Relaxed structures from a DFT study of Zn on Al's site in Al2O3 (R-3c)

They can include metastable forms and reference structures, such as a clean host or a free molecule. Learned potentials proposed many of the starting structures, and made any amorphous part.

A periodic cell (Al75O114Zn, charge -1), relaxed in HSEsol:
190
Lattice="4.73 10.9236 -4.3021 7.0951 -9.5581 -4.3021 -11.8251 -1.3654 -4.3021" pbc="T T T"
O -0.729 -1.479 -11.825
O 1.639 0.112 -11.833
O -0.917 1.367 -11.833
Al -0.001 0 -10.993
Al 0.002 -2.731 -10.514
Al -2.364 1.366 -10.515
Al 2.364 1.365 -10.519
O -1.643 -5.346 -9.676
O -3.814 -4.088 -9.671
O 0.915 -4.1 -9.678
O -1.639 -2.841 -9.678
O 3.084 -2.845 -9.685
O -3.999 -1.253 -9.683
O 0.724 -1.255 -9.683
O 5.453 -1.252 -9.684
O -1.447 -0.002 -9.684
O 3.282 -0.001 -9.689
O -4 1.255 -9.679
O 0.722 1.253 -9.689
O 5.453 1.254 -9.683
O -1.642 2.847 -9.685
O 3.088 2.843 -9.689
O -3.813 4.095 -9.679
O 0.915 4.096 -9.683
O -1.644 5.352 -9.678
Al -4.736 -5.454 -8.836
Al -0.002 -5.465 -8.843
Al -2.362 -1.363 -8.84
Al 2.364 -1.362 -8.843
Al 7.089 -1.364 -8.84
Al -4.729 2.728 -8.842
Al 0.002 2.728 -8.843
Al 4.725 2.729 -8.843
Al -2.368 6.828 -8.843
Al -4.728 -8.187 -8.367
Al -2.363 -4.098 -8.364
Al 2.363 -4.096 -8.366
Al -4.734 -0.009 -8.362
Al 0.008 0.004 -8.359
Al 4.72 0.005 -8.359
Al 9.458 0.002 -8.364
Al -2.365 4.097 -8.366
Al 2.364 4.086 -8.359
Al -4.738 8.192 -8.367
O 3.818 -1.387 -7.558
O -0.746 1.482 -7.558
O 4.02 4 -7.558
O -0.919 -9.56 -7.531
O -3.088 -8.305 -7.531
O -5.458 -6.715 -7.522
O -0.724 -6.718 -7.531
O -3.282 -5.458 -7.523
O 1.448 -5.464 -7.53
O -5.456 -4.213 -7.525
O -0.722 -4.21 -7.529
O 3.999 -4.208 -7.528
O -3.078 -2.623 -7.525
O 1.638 -2.626 -7.532
O 6.371 -2.617 -7.528
O -5.609 -1.393 -7.531
O -0.916 -1.365 -7.529
O 8.539 -1.354 -7.525
O -3.088 -0.114 -7.528
O 1.646 -0.117 -7.542
O 6.368 -0.11 -7.529
O -5.436 1.483 -7.524
O 4.007 1.484 -7.542
O 8.735 1.48 -7.529
O -3.28 2.735 -7.528
O 1.439 2.728 -7.542
O 6.183 2.731 -7.532
O -5.455 3.985 -7.529
O -0.729 3.989 -7.532
O 8.736 3.986 -7.53
O -7.816 5.575 -7.525
O -3.092 5.573 -7.53
O 1.64 5.57 -7.529
O -5.647 6.824 -7.522
O -0.921 6.825 -7.529
O -3.092 8.08 -7.531
Al -7.097 -6.827 -6.692
Al -2.366 -6.828 -6.691
Al 2.365 -6.827 -6.692
Al -4.719 -2.739 -6.692
Al 0.001 -2.732 -6.689
Al 4.729 -2.729 -6.694
Al 9.459 -2.717 -6.692
Al -7.081 1.371 -6.69
Al -2.364 1.364 -6.694
Al 7.093 1.367 -6.689
Al -4.731 5.46 -6.692
Al -0.002 5.46 -6.689
Al 4.727 5.46 -6.694
Al -2.366 9.557 -6.691
Al 2.364 1.365 -6.614
Al 2.362 -9.556 -6.212
Al -4.733 -5.465 -6.212
Al -0.001 -5.465 -6.213
Al 4.725 -5.456 -6.215
Al -7.075 -1.359 -6.219
Al -2.361 -1.365 -6.209
Al 2.367 -1.365 -6.223
Al 7.091 -1.362 -6.209
Al -9.478 2.746 -6.219
Al -4.724 2.731 -6.215
Al -0.002 2.727 -6.223
Al 4.727 2.733 -6.223
Al -2.368 6.828 -6.213
Al 2.362 6.822 -6.209
Al 7.091 6.821 -6.215
O 3.135 0.068 -5.452
O 0.855 1.346 -5.452
O 3.101 2.681 -5.452
O 3.091 -8.081 -5.376
O 0.92 -6.831 -5.383
O 5.642 -6.823 -5.376
O -1.644 -5.575 -5.382
O 3.087 -5.574 -5.377
O 7.807 -5.558 -5.35
O -8.739 -3.991 -5.376
O -4.007 -3.989 -5.376
O 0.721 -3.992 -5.377
O 5.451 -3.983 -5.375
O -6.175 -2.733 -5.374
O -1.452 -2.739 -5.381
O 3.28 -2.74 -5.382
O -8.737 -1.479 -5.384
O -3.999 -1.482 -5.369
O 0.719 -1.491 -5.383
O 5.455 -1.48 -5.376
O -1.645 0.11 -5.376
O -8.542 1.366 -5.384
O -3.811 1.366 -5.375
O 5.66 1.369 -5.383
O -6.366 2.621 -5.376
O -1.649 2.625 -5.382
O -4.007 4.209 -5.377
O 0.713 4.218 -5.383
O 5.461 4.21 -5.382
O -1.454 5.467 -5.377
O 3.282 5.464 -5.376
O 0.717 6.722 -5.381
O 5.452 6.712 -5.375
O 3.08 8.299 -5.369
O 0.913 9.56 -5.376
O -6.354 0.113 -5.35
Al -9.461 0 -4.551
Al 4.731 -8.192 -4.541
Al -2.365 -4.102 -4.538
Al 2.361 -4.097 -4.54
Al -4.721 -0.001 -4.534
Al 0.024 0.011 -4.548
Al 4.707 0.015 -4.548
Al -2.365 4.099 -4.54
Al 2.362 4.069 -4.548
Al 4.724 8.184 -4.534
Al 2.364 -6.829 -4.064
Al -4.733 -2.733 -4.062
Al -0.007 -2.724 -4.06
Al 4.726 -2.723 -4.066
Al -7.092 1.359 -4.065
Al -2.358 1.363 -4.066
Al 0.008 5.463 -4.06
Al 4.723 5.455 -4.066
Zn 2.364 1.365 -3.897
O 1.643 -5.356 -3.226
O -0.921 -4.097 -3.226
O 3.813 -4.097 -3.227
O -3.098 -2.851 -3.223
O 1.636 -2.863 -3.222
O -5.452 -1.257 -3.221
O -0.768 -1.275 -3.229
O 4.003 -1.258 -3.225
O 1.361 -0.119 -3.192
O -3.287 0.002 -3.223
O 4.151 1.239 -3.193
O -5.453 1.256 -3.219
O -0.727 1.257 -3.225
O -3.091 2.841 -3.227
O 1.58 2.975 -3.193
O -0.934 4.109 -3.222
O 3.816 4.096 -3.225
O 1.644 5.397 -3.229
Al -2.378 -1.373 -2.39
Al 2.362 -1.382 -2.388
Al -0.014 2.74 -2.388
Al -0.006 -0.022 -1.917
O -1.646 -0.115 -1.072
O 0.721 1.477 -1.082
O 0.908 -1.383 -1.048
